Relaxed structures: K4ZnSb2

In K4ZnSb2, every K atom was replaced by Na, Rb or Cs. Each began in the structure of K4ZnSb2, and the atoms and the lattice relaxed within its symmetry.

K4ZnSb2 (R-3m), relaxed in PBEsol (VASP):
{"group": "R-3m", "cell": {"a": 5.942, "c": 28.607}, "sites": [["K", "6c", 0, 0, 0.2088], ["K", "6c", 0, 0, 0.3815], ["Sb", "6c", 0, 0, 0.0864], ["Zn", "3a", 0, 0, 0]]}

K4ZnSb2 (R-3m), relaxed in LDA (Quantum ESPRESSO):
{"group": "R-3m", "cell": {"a": 5.765, "c": 27.976}, "sites": [["K", "6c", 0, 0, 0.2084], ["K", "6c", 0, 0, 0.3802], ["Sb", "6c", 0, 0, 0.0871], ["Zn", "3a", 0, 0, 0]]}

K4ZnSb2 (R-3m), relaxed in SCAN (VASP):
{"group": "R-3m", "cell": {"a": 5.98, "c": 28.687}, "sites": [["K", "6c", 0, 0, 0.2086], ["K", "6c", 0, 0, 0.3802], ["Sb", "6c", 0, 0, 0.0858], ["Zn", "3a", 0, 0, 0]]}

Rb4ZnSb2 (R-3m), relaxed in r2SCAN (VASP):
{"group": "R-3m", "cell": {"a": 6.255, "c": 29.617}, "sites": [["Rb", "6c", 0, 0, 0.2083], ["Rb", "6c", 0, 0, 0.3767], ["Sb", "6c", 0, 0, 0.0837], ["Zn", "3a", 0, 0, 0]]}

Rb4ZnSb2 (R-3m), relaxed in PBEsol (VASP):
{"group": "R-3m", "cell": {"a": 6.172, "c": 29.319}, "sites": [["Rb", "6c", 0, 0, 0.2085], ["Rb", "6c", 0, 0, 0.3778], ["Sb", "6c", 0, 0, 0.0845], ["Zn", "3a", 0, 0, 0]]}

Cs4ZnSb2 (R-3m), relaxed in r2SCAN (VASP):
{"group": "R-3m", "cell": {"a": 6.525, "c": 30.453}, "sites": [["Cs", "6c", 0, 0, 0.2078], ["Cs", "6c", 0, 0, 0.371], ["Sb", "6c", 0, 0, 0.0814], ["Zn", "3a", 0, 0, 0]]}

Cs4ZnSb2 (R-3m), relaxed in PBEsol (VASP):
{"group": "R-3m", "cell": {"a": 6.404, "c": 30.022}, "sites": [["Cs", "6c", 0, 0, 0.208], ["Cs", "6c", 0, 0, 0.3726], ["Sb", "6c", 0, 0, 0.0825], ["Zn", "3a", 0, 0, 0]]}

Cs4ZnSb2 (R-3m), relaxed in LDA (Quantum ESPRESSO):
{"group": "R-3m", "cell": {"a": 6.223, "c": 29.459}, "sites": [["Cs", "6c", 0, 0, 0.2075], ["Cs", "6c", 0, 0, 0.3698], ["Sb", "6c", 0, 0, 0.0828], ["Zn", "3a", 0, 0, 0]]}

Cs4ZnSb2 (R-3m), relaxed in SCAN (VASP):
{"group": "R-3m", "cell": {"a": 6.512, "c": 30.293}, "sites": [["Cs", "6c", 0, 0, 0.208], ["Cs", "6c", 0, 0, 0.371], ["Sb", "6c", 0, 0, 0.0815], ["Zn", "3a", 0, 0, 0]]}

Rb4ZnSb2 (R-3m), held on the lattice of K4ZnSb2, relaxed in r2SCAN (VASP):
{"group": "R-3m", "cell": {"a": 6.001, "c": 28.834}, "sites": [["Rb", "6c", 0, 0, 0.2079], ["Rb", "6c", 0, 0, 0.3731], ["Sb", "6c", 0, 0, 0.0848], ["Zn", "3a", 0, 0, 0]]}

Rb4ZnSb2 (R-3m), held on the lattice of K4ZnSb2, relaxed in PBEsol (VASP):
{"group": "R-3m", "cell": {"a": 5.942, "c": 28.607}, "sites": [["Rb", "6c", 0, 0, 0.2082], ["Rb", "6c", 0, 0, 0.3746], ["Sb", "6c", 0, 0, 0.0856], ["Zn", "3a", 0, 0, 0]]}

Rb4ZnSb2 (R-3m), held on the lattice of K4ZnSb2, relaxed in HSE06 (VASP):
{"group": "R-3m", "cell": {"a": 6.039, "c": 28.944}, "sites": [["Rb", "6c", 0, 0, 0.2082], ["Rb", "6c", 0, 0, 0.3771], ["Sb", "6c", 0, 0, 0.0852], ["Zn", "3a", 0, 0, 0]]}
